Relaxed structures from a DFT study of Hf(OMe)4 adsorbed on amorphous HfO2 with 6.7 OH per nm²

They can include metastable forms and reference structures, such as a clean host or a free molecule. Learned potentials proposed many of the starting structures, and made any amorphous part.

A slab (C4H26Hf29O67), relaxed in r2SCAN+rVV10 with the first 49 atoms held:
126
Lattice="11.0452 0 0 -0.3012 10.8186 0 0 0 37" pbc="T T F"
H 3.936 6.808 5
O 4.146 7.473 5.655
H 0.503 1.544 6.021
H 2.618 3.776 6.006
O 1.034 0.885 6.479
O 1.971 3.436 6.627
H 6.892 8.544 6.691
O 1.544 9.102 6.869
O 9.528 8.735 7.066
Hf 3.057 7.979 7.209
H 4.377 10.627 7.22
O 2.018 6.307 7.3
O 4.565 9.685 7.311
O 6.901 8.257 7.61
Hf -0.088 9.996 7.559
O 10.165 4.413 7.75
Hf 2.333 1.742 7.914
O 4.261 1.958 7.916
Hf 1.026 4.792 7.981
H 6.879 6.044 7.958
O 9.872 0.572 8.287
O 6.962 5.309 8.578
O 7.571 2.533 8.751
Hf 8.725 8.243 8.782
O 1.72 0.124 8.932
Hf 5.617 9.168 9.042
O 1.548 3.061 9.13
Hf 8.717 4.309 9.109
O 3.958 7.954 9.117
Hf 5.618 2.347 9.356
O 9.403 6.454 9.389
O 10.53 9.066 9.431
O 5.564 0.263 9.567
Hf 8.797 1.012 9.78
O 7.66 9.826 9.836
O 0.983 5.385 9.872
O 5.046 4.194 9.951
O 6.887 7.56 9.973
O 9.74 2.813 10.215
Hf 6.206 5.764 10.69
O 1.466 8.172 10.661
Hf 0.733 10.249 10.7
Hf -0.152 6.857 10.828
Hf 0.517 3.438 10.92
O 7.726 4.499 10.956
O 4.279 2.079 11.061
O 6.846 1.814 11.203
Hf 3.387 7.977 11.179
O 5.192 9.052 11.168
O 10 0.17 11.221
O 1.018 1.492 11.342
O 4.193 6.125 11.324
O 2.805 10.18 11.53
Hf 5.156 0.277 11.623
O 10.302 5.049 11.67
Hf 4.049 3.977 11.807
O 9.398 8.133 11.783
Hf 7.356 8.723 11.804
O 2.093 3.976 12.158
Hf 7.536 3.141 12.47
O 6.782 6.873 12.509
O 5.833 4.289 12.56
O 6.656 10.497 12.593
O 0.468 9.915 12.718
O 0.401 6.906 12.931
Hf 10.779 1.056 12.961
O 8.837 1.701 13.16
O -0.054 3.122 13.174
O 3.049 8.171 13.236
O 4.404 0.244 13.492
Hf 10.249 5.105 13.702
Hf 10.164 8.588 13.716
Hf 2.252 10.101 13.746
O 8.255 4.57 13.853
H 5.862 4.677 13.902
O 7.967 8.793 13.896
O 3.898 2.888 14.01
O 3.411 5.405 14.025
O 1.544 1.22 14.083
Hf 1.878 3.256 14.083
Hf 7.988 0.206 14.283
O 6.652 2.233 14.293
Hf 1.96 6.845 14.346
O 9.676 10.523 14.375
Hf 7.366 6.772 14.493
O 9.438 6.84 14.549
O 0.915 5.045 14.703
O 6.024 4.964 14.894
O 1.03 8.655 14.854
Hf 4.892 1.404 15.028
O 6.005 10.677 15.518
O 6.083 7.895 15.558
H 5.797 9.712 15.575
Hf 7.712 3.604 15.731
O 9.726 3.972 15.715
O 3.085 10.811 15.694
Hf 4.142 4.801 15.792
O 8.397 1.545 15.971
O 2.465 3.528 16.145
O 2.723 6.409 16.279
H 5.598 7.418 16.253
H 2.765 0.08 16.421
O 7.763 5.724 16.373
O 4.999 2.886 16.525
H 0.097 2.728 16.576
H 1.766 4.042 16.564
C 10.513 3.594 16.816
H 9.682 6.377 16.839
H 3.022 6.981 16.99
H 9.932 0.671 17.059
C 8.851 0.839 17.109
H 0.094 4.437 17.133
H 5.671 2.956 17.236
H 8.052 10.679 17.171
H 5.99 5.724 17.309
O 5.026 5.824 17.283
C 8.695 6.26 17.295
H 8.349 7.243 17.634
H 9.892 3.314 17.673
O 7.301 3.374 17.674
H 8.602 1.388 18.02
H 8.786 5.61 18.168
C 7.23 3.776 19.013
H 6.793 4.775 19.117
H 8.227 3.784 19.47
H 6.608 3.078 19.585
